Relaxed structures: Im-3m Na(100) on Cmcm HfGe2(010)

4 cells of Na(100) on 5 of HfGe2(010), with [010] along [10-2]; the film is strained by +1.0% and −0.2% in the plane and +0.0% along its normal. The learned potential PET-MAD placed the film on the substrate, for up to three pairs of terminations. DFT then relaxed up to 6 Å on each side of the interface, with the rest of the substrate held and the rest of the film rigid, and the same atoms of each slab alone.

The interface (Ge40Hf20Na24), relaxed in r2SCAN+rVV10:
84
Lattice="-7.4656 3.7797 0 -3.7328 -7.5595 0 0 0 38.4" pbc="T T F"
Ge -6.532 -5.672 6.748
Ge -10.265 -1.893 6.748
Ge -6.532 -1.893 6.748
Ge -2.8 -1.893 6.748
Ge -6.532 1.887 6.748
Hf -8.401 -3.782 6.908
Hf -4.669 -3.782 6.908
Hf -8.401 -0.002 6.908
Hf -4.669 -0.002 6.908
Hf -0.936 -0.002 6.908
Ge -4.667 -5.672 8.878
Ge -8.4 -1.893 8.878
Ge -4.667 -1.893 8.878
Ge -0.935 -1.893 8.878
Ge -4.667 1.887 8.878
Hf -10.265 -3.784 9.602
Hf -6.532 -3.784 9.602
Hf -2.799 -3.784 9.602
Hf -6.532 -0.004 9.602
Hf -2.799 -0.004 9.602
Ge -6.532 -5.67 11.732
Ge -2.8 -5.67 11.732
Ge -8.399 -3.78 11.74
Ge -4.666 -3.78 11.74
Ge -6.532 -1.89 11.732
Ge -2.8 -1.89 11.732
Ge -8.399 0 11.74
Ge -4.666 0 11.74
Ge -0.933 0 11.74
Ge -6.532 1.89 11.732
Hf -4.666 -5.67 13.889
Hf -8.399 -1.89 13.889
Hf -4.666 -1.89 13.889
Hf -0.933 -1.89 13.889
Hf -4.666 1.89 13.889
Ge -10.265 -3.78 14.585
Ge -6.532 -3.78 14.585
Ge -2.8 -3.78 14.585
Ge -6.532 0 14.585
Ge -2.8 0 14.585
Ge -8.393 -3.778 16.378
Ge -4.669 -3.763 16.4
Ge -8.398 0.002 16.386
Ge -4.661 -0.013 16.4
Ge -0.936 0.003 16.376
Hf -6.531 -5.668 16.993
Hf -2.796 -5.663 16.97
Hf -6.54 -1.895 17.048
Hf -2.79 -1.88 17.049
Hf -6.532 1.889 16.965
Ge -4.666 -5.657 19.149
Ge -10.261 -3.777 19.103
Ge -4.663 1.884 19.15
Ge -2.821 -3.822 19.159
Ge -8.452 -1.891 19.237
Ge -6.509 0.052 19.15
Ge -8.339 1.903 19.225
Ge -6.542 -3.776 19.25
Ge -2.783 0.003 19.252
Ge -4.662 -1.884 19.454
Na -8.592 -3.99 21.544
Na -0.719 0.227 21.548
Na -2.272 -2.572 21.707
Na -6.981 -1.222 21.7
Na -5.057 -4.08 21.805
Na -4.216 0.324 21.825
Na -9.584 -1.727 23.901
Na -7.128 1.761 23.901
Na -5.034 -6.633 25.168
Na -7.931 -4.658 25.16
Na -2.969 -2.532 25.285
Na -6.247 -1.206 25.267
Na -5.546 -3.753 27.682
Na -9.278 -1.863 27.682
Na -3.679 0.027 27.682
Na -7.412 1.917 27.682
Na -4.61 -6.585 29.742
Na -8.343 -4.696 29.742
Na -2.744 -2.806 29.742
Na -6.476 -0.916 29.742
Na -5.537 -3.749 31.888
Na -9.27 -1.859 31.888
Na -3.671 0.031 31.888
Na -7.403 1.921 31.888

The strained slab of Im-3m Na(100) alone (Na24), relaxed in r2SCAN+rVV10:
24
Lattice="-7.4656 3.7797 0 -3.7328 -7.5595 0 0 0 24" pbc="T T F"
Na -4.599 -6.574 6.557
Na -8.335 -4.686 6.553
Na -2.73 -2.793 6.555
Na -6.468 -0.901 6.554
Na -5.538 -3.737 8.682
Na -9.267 -1.851 8.686
Na -3.672 0.038 8.686
Na -7.401 1.929 8.69
Na -4.606 -6.575 10.844
Na -8.335 -4.688 10.847
Na -2.74 -2.799 10.846
Na -6.471 -0.908 10.85
Na -5.54 -3.745 13.039
Na -9.273 -1.855 13.039
Na -3.674 0.035 13.039
Na -7.407 1.925 13.039
Na -4.605 -6.578 15.099
Na -8.337 -4.688 15.099
Na -2.738 -2.798 15.099
Na -6.471 -0.908 15.099
Na -5.532 -3.741 17.245
Na -9.264 -1.851 17.245
Na -3.665 0.039 17.245
Na -7.398 1.928 17.245

The interface (Ge40Hf20Na24), relaxed in r2SCAN+rVV10:
84
Lattice="-7.4656 3.7797 0 -3.7328 -7.5595 0 0 0 40.32" pbc="T T F"
Ge -6.533 -5.663 7.432
Ge -2.8 -5.663 7.432
Ge -6.533 -1.884 7.432
Ge -2.8 -1.884 7.432
Ge -6.533 1.896 7.432
Ge -8.396 -3.769 7.452
Ge -4.663 -3.769 7.452
Ge -8.396 0.011 7.452
Ge -4.663 0.011 7.452
Ge -0.93 0.011 7.452
Hf -4.666 -5.67 9.74
Hf -8.399 -1.89 9.74
Hf -4.666 -1.89 9.74
Hf -0.933 -1.89 9.74
Hf -4.666 1.889 9.74
Ge -10.265 -3.781 10.101
Ge -6.532 -3.781 10.101
Ge -2.8 -3.781 10.101
Ge -6.532 -0.002 10.101
Ge -2.8 -0.002 10.101
Ge -8.399 -3.78 11.995
Ge -4.666 -3.78 11.995
Ge -8.399 0 11.995
Ge -4.666 0 11.995
Ge -0.933 0 11.995
Hf -6.532 -5.67 12.691
Hf -2.8 -5.67 12.691
Hf -6.532 -1.89 12.691
Hf -2.8 -1.89 12.691
Hf -6.532 1.89 12.691
Ge -4.666 -5.67 14.849
Ge -10.265 -3.78 14.84
Ge -6.532 -3.78 14.84
Ge -2.8 -3.78 14.84
Ge -8.399 -1.89 14.849
Ge -4.666 -1.89 14.849
Ge -0.933 -1.89 14.849
Ge -6.532 0 14.84
Ge -2.8 0 14.84
Ge -4.666 1.89 14.849
Hf -8.408 -3.779 16.969
Hf -4.666 -3.78 17.004
Hf -8.39 -0.001 16.969
Hf -4.67 -0.032 16.957
Hf -0.929 0.032 16.957
Ge -10.215 -1.891 17.732
Ge -6.583 -1.888 17.732
Ge -6.611 -5.676 17.822
Ge -2.721 -1.884 17.823
Ge -6.533 1.89 17.85
Ge -4.611 -5.718 19.479
Ge -4.722 -1.841 19.479
Ge -8.399 -1.889 19.732
Hf -10.262 -4.036 19.928
Hf -6.594 -3.869 19.898
Hf -2.739 -3.69 19.901
Hf -2.8 0.001 19.895
Hf -6.536 0.257 19.928
Ge -1.079 -1.818 20.973
Ge -4.522 1.819 20.976
Na -5.123 -5.596 22.433
Na -4.222 -1.949 22.432
Na -8.835 -3.404 22.794
Na -7.95 -0.355 22.803
Na -0.931 -0.994 24.018
Na -4.671 1.014 24.027
Na -2.973 -4.658 24.962
Na -6.365 -2.877 24.978
Na -5.734 -5.886 26.73
Na -9.422 -3.885 26.691
Na -3.598 -1.651 26.73
Na -7.388 0.132 26.695
Na -2.803 -4.712 29.058
Na -6.536 -2.822 29.058
Na -0.936 -0.932 29.058
Na -4.669 0.958 29.058
Na -5.6 -5.655 31.117
Na -9.333 -3.765 31.117
Na -3.733 -1.875 31.117
Na -7.466 0.015 31.117
Na -2.794 -4.708 33.263
Na -6.527 -2.818 33.263
Na -0.928 -0.928 33.263
Na -4.66 0.961 33.263
